Relaxed structures from a DFT study of these cases:
- C on O's site with added F near the interface of amorphous Al2O3 on amorphous InGaZnO4
- C on O's site near the interface of amorphous Al2O3 on amorphous InGaZnO4

They can include metastable forms and reference structures, such as a clean host or a free molecule. Learned potentials proposed many of the starting structures, and made any amorphous part.

A periodic cell (Al52CGa20In20O157Zn20, charge +4), relaxed in r2SCAN:
270
Lattice="11 0 0 0 11 0 0 0 25.6374" pbc="T T T"
O 7.554 9.501 0.245
Ga 8.301 3.758 0.3
O 0.261 9.936 0.253
In 2.589 3.967 0.518
Zn 6.941 0.278 0.685
Zn 3.547 0.553 0.682
O 5.676 7.214 0.651
In 9.395 9.101 1.04
Ga 5.704 5.333 1.059
O 8.976 5.332 1.08
In 10.945 6.159 1.145
In 3.571 7.524 1.106
O 5.854 3.267 1.172
O 1.393 7.736 1.158
O 3.852 5.392 1.392
O 9.098 2.668 1.605
Zn 10.996 2.928 1.633
O 3.117 2.2 1.7
O 3.298 9.908 1.721
O 0.436 1 1.756
Zn 1.429 9.653 1.84
O 0.931 4.506 2.207
O 5.815 0.309 2.405
O 9.62 7.556 2.537
O 8.767 10.632 2.459
Ga 5.739 2.151 2.55
O 6.406 5.624 2.862
Zn 8.438 5.832 2.906
Ga 10.337 0.357 3.05
O 4.302 7.761 3.125
Ga 2.842 2.043 3.482
Zn 8.835 2.937 3.477
O 0.343 9.757 3.492
In 4.249 9.938 3.57
O 7.122 2.186 3.802
O 1.036 6.763 3.787
O 4.586 2.751 3.912
Zn 4.956 4.769 3.89
Ga 1.323 4.921 3.984
Ga 10.68 8.001 3.98
In 7.357 10.958 4.09
O 9.374 4.592 4.253
Zn 2.864 7.175 4.279
In 6.041 7.391 4.308
O 1.656 3.055 4.408
O 2.926 0.479 4.485
O 10.086 1.502 4.478
O 3.206 5.247 4.59
O 5.976 9.47 4.607
O 7.932 6.977 5.027
Zn 1.492 10.121 5.014
O 2.949 8.887 5.178
Ga 5.843 2.524 5.412
O 6.186 4.35 5.514
O 8.692 10.066 5.497
Zn 0.116 2.977 5.638
O 10.673 8.198 5.798
O 6.716 1.012 5.929
O 0.85 4.905 5.948
In 8.291 5.068 5.929
O 5.096 6.899 6.175
In 2.811 4.045 6.326
In 9.776 0.535 6.418
Zn 2.886 0.903 6.597
O 4.267 2.388 6.587
In 8.662 8.269 6.615
Zn 0.309 6.569 6.704
O 0.812 10.767 6.724
In 3.868 8.33 6.961
O 9.842 2.582 7.083
O 1.653 2.465 7.181
Zn 5.721 5.414 7.29
O 9.415 6.345 7.367
O 4.2 10.481 7.412
In 6.416 10.804 7.522
O 1.758 7.685 7.641
O 7.465 4.429 7.793
Ga 0.828 9.296 7.843
O 7.037 8.847 7.889
O 4.01 4.54 8.022
O 8.471 0.418 8.116
Ga 4.476 2.588 8.479
In 8.122 2.551 8.463
O 6.118 1.726 8.63
O 10.151 9.099 8.633
In 0.36 2.984 8.742
Zn 8.621 5.527 8.984
O 4.148 8.31 9.068
O 1.97 9.775 9.34
Ga 3.894 10.247 9.292
O 3.408 1.23 9.446
O 5.886 6.067 9.351
O 9.57 3.857 9.584
Zn 2.275 7.681 9.651
In 6.241 8.09 9.682
O 10.906 1.243 9.816
Ga 4.357 5.185 9.784
In 9.342 10.92 9.938
O 1.838 3.791 10.093
Ga 10.049 7.954 10.121
Zn 1.559 0.417 10.166
O 8.394 7.1 10.162
O 5.626 10.242 10.169
O 4.626 3.414 10.272
O 0.539 6.941 10.377
Zn 6.174 1.208 10.537
O 8.089 1.571 10.554
O 3.2 6.237 10.826
Ga 3.073 2.611 10.96
O 9.829 9.425 11.303
In 9.301 2.941 11.545
In 1.177 5.268 11.487
O 2.111 1.282 11.8
Zn 7.8 6.44 11.926
O 3.474 9.177 11.851
O 5.96 7.672 12.02
Ga 4.141 7.244 12.123
O 5.168 1.252 12.167
Zn 4.971 10.334 12.236
O 0.032 3.683 12.289
O 8.171 4.626 12.304
O 9.934 1.198 12.841
O 3.429 3.544 12.781
O 5.028 5.131 12.75
Ga 0.743 1.175 13.019
C 4.668 3.984 12.999
Ga 9.832 9.02 13.114
O 8.351 7.857 13.21
Ga 2.331 9.101 13.346
O 0.56 8.307 13.404
Ga 5.799 2.36 13.478
O 0.889 5.58 13.582
O 3.158 7.312 13.603
Ga 6.654 8.35 13.741
O 7.547 2.522 13.916
O 6.142 10.121 13.881
O 1.586 10.782 13.924
Al 8.077 4.225 13.996
Al 0.242 4.019 14.083
Zn 3.105 2.015 14.286
O 1.179 2.481 14.273
Al 0.698 6.976 14.6
O 9.523 10.026 14.605
In 9.127 1.136 14.803
O 9.596 3.854 14.776
O 7.433 5.59 14.918
O 5.056 1.536 15.122
O 3.153 9.256 15.104
O 5.759 7.63 15.229
Al 3.603 7.505 15.411
O 4.109 5.754 15.54
O 10.176 7.217 15.48
Al 6.002 10.954 15.466
Al 1.968 10.402 15.719
O 3.117 3.397 15.8
Al 5.811 5.784 15.807
O 1.919 6.818 15.821
O 0.737 4.263 15.99
Al 8.601 6.533 16.04
Al 9.87 8.966 16.008
O 7.597 0.436 16.087
Al 2.496 5.097 16.098
O 2.31 1.051 16.187
Al 1.299 2.509 16.166
O 10.52 1.904 16.332
O 8.211 8.305 16.326
O 0.479 9.656 16.39
Al 4.633 2.816 16.474
O 5.853 4.082 16.586
Al 9.812 3.581 16.663
O 5.489 9.816 16.712
Al 6.529 8.306 16.903
O 8.935 5.137 17.091
O 8.111 2.792 17.194
O 6.727 6.416 17.291
O 3.952 7.72 17.324
Al 7.324 4.322 17.571
O 2.716 10.22 17.637
Al 7.839 1.136 17.736
O 4.318 1.952 17.928
O 2.524 5.199 17.874
Al 4.194 9.364 17.854
O 1.521 2.575 18.036
Al 0.963 9.588 18.127
Al 2.64 1.068 18.184
Al 2.742 6.884 18.358
O 10.319 3.512 18.471
O 6.463 0.531 18.644
O 1.386 7.96 18.586
O 10.199 9.103 18.591
O 9.31 0.788 18.672
Al 10.856 1.799 18.744
Al 1.168 4.327 18.693
O 6.731 8.534 18.671
O 0.88 0.242 18.83
O 0.107 5.747 18.88
Al 7.205 6.814 19.117
Al 9.45 5.056 19.247
O 7.484 4.738 19.276
O 8.941 6.84 19.291
Al 10.699 7.443 19.291
Al 5.129 1.518 19.508
O 4.541 9.371 19.627
Al 9.459 10.306 19.663
Al 6.368 9.974 19.816
O 3.35 0.899 19.883
O 3.461 6.743 19.966
O 5.952 6.393 20.302
O 1.886 4.244 20.366
O 0.441 1.943 20.471
O 6.001 2.816 20.453
O 7.98 10.2 20.517
Al 0.968 0.214 20.75
Al 6.15 4.637 20.791
Al 4.843 7.764 20.753
O 2.052 9.778 20.837
O 5.567 0.364 20.896
O 9.778 4.713 20.956
O 0.099 7.481 21.016
Al 3.753 10.469 20.977
Al 2.955 5.487 21.09
O 10.427 10.414 21.09
O 6.209 8.781 21.434
Al 1.301 3.015 21.519
O 4.388 4.583 21.643
Al 6.606 1.675 21.838
Al 0.061 5.799 21.849
Al 1.657 8.192 21.782
O 3.614 8.298 22.006
O 1.833 6.307 22.176
Al 7.585 9.63 22.151
O 8.267 2.364 22.261
O 7.188 4.883 22.291
Al 8.868 4.216 22.41
O 1 0.497 22.547
O 2.697 2.473 22.52
O 0.449 4.013 22.658
O 3.866 10.956 22.774
Al 4.145 3.39 22.935
Al 10.597 10.264 22.887
O 6.989 0.122 23.019
O 9.059 9.097 23
O 5.607 2.41 23.141
O 9.774 5.95 23.105
Al 2.471 0.872 23.329
O 0.769 8.885 23.281
O 5.02 6.475 23.578
Al 4.14 7.947 23.642
Al 6.573 5.79 23.699
Al 9.272 7.479 23.772
Al 5.35 10.865 23.759
Al 8.709 1.739 23.88
O 10.004 0.553 24.203
O 9.326 3.553 24.217
O 7.573 7.191 24.204
O 5.362 9.155 24.248
Al 0.111 3.958 24.351
O 4.061 3.502 24.706
O 2.839 8.095 24.8
O 2.148 0.539 24.987
Al 5.72 2.676 25.025
Al 1.048 8.423 25.017
O 6.692 4.634 25.088
O 7.504 1.978 25.191
O 1.017 5.17 25.232
O 10.273 7.681 25.235
Al 6.547 8.248 25.203
O 5.202 0.835 25.262
O 0.612 2.602 25.361
Al 0.443 0.769 25.511

A periodic cell (Al52CGa20In20O157Zn20, charge +4), relaxed in r2SCAN:
270
Lattice="11 0 0 0 11 0 0 0 25.6374" pbc="T T T"
O 0.227 9.914 0.234
Ga 8.316 3.657 0.293
O 7.516 9.481 0.301
O 5.508 7.175 0.378
In 2.547 3.951 0.479
Zn 6.863 0.257 0.682
Zn 3.537 0.537 0.655
Ga 5.665 5.335 0.987
O 8.88 5.285 1.018
In 10.878 6.122 1.104
In 3.499 7.498 1.121
O 1.345 7.712 1.138
In 9.375 9.085 1.058
O 5.905 3.303 1.162
O 3.818 5.364 1.373
O 9.143 2.612 1.61
O 0.457 0.963 1.741
O 3.153 2.204 1.663
Zn 0.035 2.899 1.657
O 3.277 9.889 1.693
Zn 1.406 9.659 1.819
O 0.903 4.534 2.165
O 5.776 0.323 2.397
Ga 5.715 2.169 2.527
O 9.608 7.505 2.518
O 8.75 10.608 2.462
O 6.37 5.702 2.771
Zn 8.391 5.799 2.859
Ga 10.326 0.34 3.02
O 4.306 7.755 3.094
Ga 2.849 2.058 3.446
Zn 8.84 2.923 3.471
O 0.328 9.736 3.474
In 4.227 9.941 3.542
O 7.111 2.19 3.764
Zn 4.949 4.797 3.831
O 1.061 6.768 3.786
O 4.581 2.775 3.893
Ga 1.325 4.926 3.956
Ga 10.676 7.971 3.958
In 7.337 10.977 4.082
O 9.354 4.61 4.19
O 1.593 3.058 4.265
Zn 2.887 7.17 4.301
In 6.047 7.413 4.293
O 10.064 1.476 4.441
O 2.924 0.497 4.455
O 3.205 5.235 4.58
O 5.952 9.492 4.587
O 7.916 6.981 5.034
Zn 1.479 10.138 5
O 2.947 8.911 5.14
Ga 5.862 2.576 5.394
O 6.205 4.403 5.427
O 8.624 10.048 5.503
Zn 0.171 2.906 5.579
O 10.639 8.172 5.769
O 6.761 1.077 5.93
O 0.862 4.894 5.936
In 8.322 5.063 5.903
O 5.078 6.927 6.138
In 9.742 0.519 6.375
In 2.827 4.093 6.366
Zn 2.983 0.945 6.531
O 4.318 2.459 6.589
In 8.656 8.253 6.621
Zn 0.315 6.569 6.682
O 0.742 10.751 6.683
In 3.892 8.387 6.928
O 1.661 2.41 7.01
O 9.831 2.581 6.995
Zn 5.738 5.439 7.232
O 4.255 10.518 7.334
O 9.417 6.33 7.365
In 6.458 10.832 7.503
O 1.773 7.727 7.589
O 7.448 4.396 7.725
Ga 0.836 9.331 7.842
O 7.08 8.885 7.947
O 4.061 4.604 8.021
O 8.504 0.415 8.103
In 8.113 2.524 8.439
Ga 4.487 2.611 8.508
In 0.327 2.911 8.589
O 10.167 9.084 8.649
O 6.13 1.722 8.66
Zn 8.57 5.487 8.96
O 4.19 8.406 9.03
Ga 3.915 10.357 9.228
O 3.403 1.245 9.346
O 6.001 6.119 9.301
O 1.986 9.836 9.3
O 9.531 3.788 9.51
Zn 2.334 7.746 9.564
In 6.253 8.147 9.726
O 10.883 1.253 9.813
O 1.808 3.717 9.799
Ga 4.492 5.229 9.79
In 9.372 10.854 9.928
Ga 10.114 7.912 10.114
Zn 1.591 0.5 10.154
O 8.506 7.007 10.212
O 5.555 10.309 10.248
O 4.638 3.445 10.266
O 0.659 6.988 10.353
Zn 6.186 1.246 10.602
O 8.116 1.453 10.581
O 3.343 6.379 10.728
Ga 3.051 2.774 11.054
In 1.313 5.205 11.2
O 9.868 9.349 11.332
In 9.442 2.802 11.448
O 2.188 1.303 11.767
O 5.928 7.822 11.946
Zn 8.099 6.263 11.955
Ga 4.105 7.548 11.987
O 3.344 9.292 11.965
O 5.138 1.4 12.214
O 10.85 4.108 12.161
O 2.717 4.091 12.3
O 8.128 4.413 12.271
Zn 4.877 10.484 12.307
O 5.231 5.138 12.777
O 10.188 1.316 12.87
Ga 9.847 8.891 13.123
Ga 1.032 1.235 13.175
O 8.357 7.711 13.25
Ga 2.205 9.066 13.445
C 5.786 4.354 13.501
Ga 5.821 2.284 13.637
O 3.282 7.216 13.572
O 0.523 8.114 13.565
Zn 3.143 5.206 13.715
Ga 6.643 8.32 13.677
O 7.678 2.24 13.896
Al 8.159 3.925 13.943
Al 0.213 4.003 13.867
O 6.136 10.095 13.875
O 1.466 10.692 14.03
O 1.1 5.468 14.054
O 1.155 2.627 14.338
O 6.699 4.912 14.46
O 9.548 9.938 14.565
In 9.271 1.045 14.804
O 9.674 3.91 14.762
Al 0.642 6.912 14.915
O 3.126 9.205 15.111
O 5.825 7.535 15.204
O 5.261 1.541 15.28
O 4.054 5.71 15.474
Al 3.64 7.53 15.484
Al 6.106 10.943 15.48
Al 2.002 10.422 15.797
O 3.055 3.469 15.926
Al 5.758 5.704 15.901
O 10.239 7.235 15.915
O 1.999 6.872 15.989
O 7.74 0.245 16.101
Al 9.886 9.043 16.067
Al 1.419 2.529 16.152
O 2.304 1.028 16.346
Al 2.416 5.102 16.317
O 10.563 1.882 16.351
Al 4.532 2.717 16.5
O 0.712 4.269 16.531
O 8.268 8.428 16.534
O 0.495 9.679 16.472
Al 9.897 3.559 16.66
O 5.498 9.781 16.66
O 5.723 4.082 16.783
O 8.776 4.976 16.914
Al 6.537 8.31 16.877
Al 8.846 6.738 16.959
O 8.058 2.625 17.159
O 6.788 6.435 17.224
O 4.09 7.678 17.37
Al 7.299 4.1 17.588
Al 7.843 0.987 17.729
O 2.747 10.123 17.672
Al 4.281 9.368 17.898
O 4.283 1.883 18.001
O 2.64 5.239 18.056
Al 2.615 1.024 18.247
O 1.505 2.523 18.159
Al 1.044 9.531 18.199
O 10.175 3.42 18.524
Al 2.929 6.9 18.52
O 6.445 0.431 18.646
Al 1.156 4.292 18.587
O 9.318 0.678 18.669
Al 10.843 1.746 18.726
O 1.486 7.877 18.659
O 6.636 8.455 18.683
O 10.291 9.014 18.678
O 8.904 6.777 18.826
O 0.884 0.195 18.868
O 0.037 5.673 18.854
Al 7.099 6.752 19.076
O 7.486 4.699 19.249
Al 9.422 4.915 19.267
Al 10.817 7.372 19.271
Al 5.106 1.404 19.543
O 4.54 9.456 19.64
Al 9.47 10.223 19.673
Al 6.325 9.893 19.862
O 3.335 0.804 19.982
O 3.573 6.725 20.159
O 5.99 2.792 20.415
O 1.795 4.248 20.37
O 6.031 6.316 20.381
O 0.351 1.895 20.504
O 7.984 10.021 20.482
Al 0.904 0.186 20.761
Al 6.152 4.559 20.786
O 1.891 9.678 20.771
O 5.714 0.362 20.966
O 9.674 4.779 20.984
O 0.009 7.401 21.016
Al 3.614 10.256 21.007
Al 2.911 5.412 21.12
O 10.354 10.41 21.14
Al 4.954 7.501 21.235
Al 1.231 2.994 21.489
O 6.207 8.765 21.527
O 4.36 4.502 21.663
Al 6.642 1.701 21.764
Al 1.577 8.152 21.782
Al 0.018 5.758 21.879
O 3.546 8.498 22.019
O 8.261 2.377 22.235
O 1.804 6.303 22.183
Al 7.612 9.63 22.162
O 7.142 4.832 22.304
O 2.606 2.45 22.52
Al 8.835 4.199 22.467
O 0.99 0.404 22.56
O 0.37 3.991 22.636
O 3.85 10.976 22.752
Al 4.104 3.272 22.899
Al 10.572 10.224 22.912
O 5.051 6.752 23.037
O 9.045 9.062 23.04
O 7.156 0.169 23.092
O 5.563 2.264 23.117
O 9.738 5.922 23.149
Al 2.441 0.843 23.32
O 0.719 8.819 23.287
Al 6.47 5.841 23.605
Al 5.382 0.038 23.673
Al 4.104 8.159 23.651
Al 8.576 1.573 23.814
Al 9.221 7.446 23.795
O 9.973 0.523 24.201
O 9.288 3.523 24.224
O 7.497 7.197 24.174
O 5.371 9.295 24.23
Al 0.061 3.92 24.341
O 4.025 3.48 24.657
O 2.816 8.093 24.8
O 2.125 0.512 24.98
Al 5.704 2.732 25.017
O 6.491 4.657 24.96
Al 1.007 8.392 25.021
O 7.475 1.999 25.185
O 0.975 5.155 25.188
Al 6.514 8.308 25.16
O 5.194 0.878 25.264
O 10.214 7.657 25.256
O 0.611 2.585 25.355
Al 0.417 0.751 25.493

A periodic cell (Al52CGa20In20O157Zn20, charge +2), relaxed in r2SCAN:
270
Lattice="11 0 0 0 11 0 0 0 25.6374" pbc="T T T"
O 7.577 9.492 0.235
O 0.277 9.924 0.25
Ga 8.291 3.758 0.334
In 2.571 3.94 0.517
O 5.684 7.189 0.638
Zn 6.959 0.267 0.693
Zn 3.568 0.529 0.688
Ga 5.688 5.305 1.08
O 8.976 5.326 1.112
In 3.569 7.511 1.087
O 1.39 7.722 1.144
In 9.412 9.091 1.066
O 5.865 3.232 1.191
In 10.957 6.14 1.173
O 3.836 5.381 1.34
O 9.08 2.649 1.613
Zn 10.977 2.894 1.647
O 3.341 9.818 1.621
O 3.107 2.188 1.661
O 0.422 0.975 1.759
Zn 1.465 9.644 1.847
O 0.944 4.458 2.176
O 5.822 0.278 2.361
O 9.642 7.543 2.538
O 8.791 10.61 2.465
Ga 5.779 2.11 2.579
O 6.394 5.556 2.861
Zn 8.458 5.809 2.965
Ga 10.368 0.301 3.091
O 4.302 7.695 3.089
Ga 2.837 1.997 3.449
Zn 8.84 2.858 3.507
O 0.392 9.72 3.499
In 4.272 9.871 3.51
O 1.038 6.69 3.703
O 7.145 2.084 3.836
O 4.585 2.671 3.911
Zn 4.971 4.688 3.948
Ga 1.321 4.851 3.977
Ga 10.733 7.968 3.972
In 7.373 10.912 4.127
O 2.921 0.357 4.237
O 9.395 4.52 4.249
Zn 2.865 7.094 4.234
In 6.054 7.313 4.259
O 1.631 2.99 4.372
O 10.102 1.449 4.504
O 6.028 9.376 4.482
O 3.197 5.172 4.582
O 7.952 6.856 4.967
Zn 1.583 10.149 5.03
O 2.932 8.793 5.123
Ga 5.731 2.415 5.493
O 6.174 4.227 5.501
O 8.762 10.037 5.471
Zn 0.118 2.924 5.65
O 10.665 8.106 5.778
O 0.839 4.882 5.912
In 8.323 4.955 5.947
O 6.603 0.895 5.963
O 5.087 6.798 6.09
In 2.783 4.027 6.379
In 9.776 0.506 6.481
O 4.154 2.339 6.623
In 8.665 8.199 6.552
Zn 0.273 6.508 6.739
O 0.856 10.722 6.748
In 3.875 8.228 6.897
Zn 2.732 0.877 7.018
O 9.729 2.596 7.043
O 1.516 2.509 7.187
Zn 5.708 5.333 7.241
O 4.182 10.317 7.269
O 9.384 6.272 7.397
O 1.737 7.622 7.637
In 6.361 10.747 7.635
O 7.433 4.353 7.744
O 7.047 8.748 7.765
Ga 0.853 9.264 7.911
O 4.032 4.535 8.049
O 8.424 0.375 8.127
In 8.03 2.494 8.506
Ga 4.349 2.57 8.573
O 10.144 9.064 8.621
O 6.029 1.791 8.714
In 0.172 3.03 8.737
O 3.293 1.026 9.041
Zn 8.452 5.481 9.021
O 4.175 8.223 9.02
O 6.006 6.016 9.236
Ga 3.878 10.137 9.161
O 1.97 9.693 9.398
O 10.95 1.123 9.56
Zn 2.277 7.493 9.582
In 6.313 8.046 9.598
O 9.364 3.774 9.663
O 5.695 10.226 9.821
Ga 4.515 5.166 9.864
O 1.47 4.043 9.991
In 9.376 10.899 9.958
Zn 1.661 0.504 10.085
Ga 10.021 7.945 10.118
O 8.375 7.089 10.195
O 4.218 3.373 10.309
O 0.518 6.973 10.444
Zn 6.124 1.058 10.576
O 8.047 1.428 10.57
O 3.409 6.354 10.777
Ga 2.61 3.154 11.222
O 9.828 9.389 11.315
In 0.729 5.285 11.625
O 2.122 1.449 11.675
In 9.144 2.793 11.674
O 5.95 4.62 11.773
Ga 4.169 7.59 11.916
O 3.415 9.338 11.943
Zn 7.9 6.446 12.031
O 6.003 7.771 11.996
O 5.195 1.266 12.199
O 10.95 3.458 12.341
O 8.55 4.734 12.401
O 2.387 4.344 12.607
Zn 4.686 10.558 12.678
O 10.046 0.984 12.773
C 5.356 4.356 12.82
Ga 0.873 1.257 13.006
Ga 9.825 9.113 13.142
O 8.369 7.913 13.286
Ga 2.198 9.046 13.38
Ga 5.792 2.424 13.498
Zn 3.77 5.247 13.521
O 3.332 7.249 13.511
O 0.493 8.254 13.541
O 7.686 2.412 13.595
O 0.179 5.632 13.699
Ga 6.653 8.38 13.739
O 1.576 10.753 13.867
Al 8.115 4.14 13.984
O 6.123 10.136 13.977
Al 0.166 3.918 14.115
O 1.026 2.404 14.394
O 7.094 5.282 14.704
O 9.563 10.057 14.669
In 9.258 1.188 14.761
Al 0.463 6.938 14.781
O 9.538 3.562 14.881
O 3.107 9.214 15.077
O 5.324 1.616 15.215
O 5.779 7.636 15.252
Al 3.623 7.521 15.399
Al 6.121 0.037 15.529
O 4.111 5.745 15.492
Al 1.992 10.493 15.627
O 1.942 6.743 15.675
O 3.098 3.443 15.835
Al 5.854 5.742 15.801
O 10.246 7.345 15.983
O 7.749 0.426 16.106
Al 1.469 2.502 16.123
O 0.705 4.259 16.054
Al 9.902 9.138 16.146
Al 2.451 5.065 16.161
O 2.376 1.016 16.325
Al 4.607 2.778 16.422
O 0.557 9.763 16.413
O 10.624 1.846 16.581
O 8.25 8.524 16.551
Al 9.876 3.52 16.703
O 5.517 9.856 16.722
O 5.758 4.132 16.764
Al 8.818 6.813 16.934
Al 6.534 8.354 16.867
O 8.934 5.046 17.079
O 6.851 6.467 17.239
O 8.119 2.749 17.283
O 3.991 7.706 17.311
Al 7.317 4.253 17.568
O 2.81 10.19 17.748
Al 7.894 1.088 17.756
O 4.373 1.938 17.932
O 2.527 5.244 17.914
Al 4.277 9.354 17.893
O 1.608 2.611 18.078
Al 1.091 9.623 18.116
Al 2.7 1.071 18.183
Al 2.819 6.894 18.393
O 10.354 3.512 18.526
Al 10.909 1.765 18.597
O 1.455 7.958 18.558
O 10.288 9.12 18.584
O 6.506 0.485 18.662
O 9.338 0.757 18.718
Al 1.185 4.302 18.704
O 6.61 8.48 18.692
O 0.932 0.241 18.849
O 8.94 6.885 18.841
O 0.111 5.753 18.869
Al 7.128 6.772 19.096
Al 9.468 5.008 19.176
Al 10.813 7.465 19.225
O 7.486 4.811 19.263
Al 5.172 1.521 19.494
O 4.551 9.372 19.692
Al 9.507 10.288 19.673
Al 6.38 9.965 19.836
O 3.394 0.931 19.916
O 3.499 6.742 20.003
O 0.44 1.947 20.438
O 1.861 4.272 20.4
O 5.968 6.396 20.364
O 6.045 2.829 20.45
O 8.018 10.07 20.496
Al 0.965 0.24 20.74
Al 6.151 4.632 20.828
Al 4.855 7.78 20.808
O 5.623 0.377 20.906
O 9.699 4.847 20.917
O 2.053 9.791 20.851
O 0.074 7.504 20.97
Al 3.751 10.498 20.975
Al 2.95 5.49 21.115
O 10.439 10.415 21.114
Al 1.266 3.006 21.512
O 6.209 8.783 21.499
O 4.383 4.571 21.649
Al 6.631 1.687 21.843
Al 0.03 5.833 21.816
Al 1.654 8.216 21.794
O 3.596 8.288 22.033
O 1.794 6.319 22.164
Al 7.608 9.623 22.165
O 8.296 2.372 22.265
O 7.199 4.873 22.317
Al 8.902 4.233 22.417
O 1.007 0.514 22.547
O 2.663 2.509 22.548
O 0.321 3.982 22.618
O 3.876 10.978 22.768
Al 4.146 3.381 22.945
Al 10.609 10.276 22.902
O 7.016 0.122 23.021
O 9.072 9.094 23.019
O 5.618 2.413 23.134
O 9.776 5.973 23.101
Al 2.474 0.887 23.336
O 0.766 8.885 23.284
O 5.027 6.468 23.549
Al 6.575 5.778 23.723
Al 4.146 7.938 23.655
Al 9.27 7.483 23.798
Al 5.365 10.859 23.751
Al 8.719 1.749 23.893
O 10.009 0.554 24.207
O 9.308 3.568 24.244
O 7.572 7.184 24.212
Al 0.095 3.946 24.348
O 5.362 9.151 24.261
O 4.069 3.488 24.709
O 2.826 8.059 24.78
O 2.155 0.535 24.988
Al 5.722 2.66 25.039
Al 1.044 8.406 25.026
O 6.683 4.621 25.105
O 5.207 0.828 25.242
O 7.506 1.967 25.191
O 1.006 5.16 25.209
O 10.274 7.671 25.247
Al 6.554 8.246 25.218
O 0.6 2.587 25.352
Al 0.452 0.754 25.526
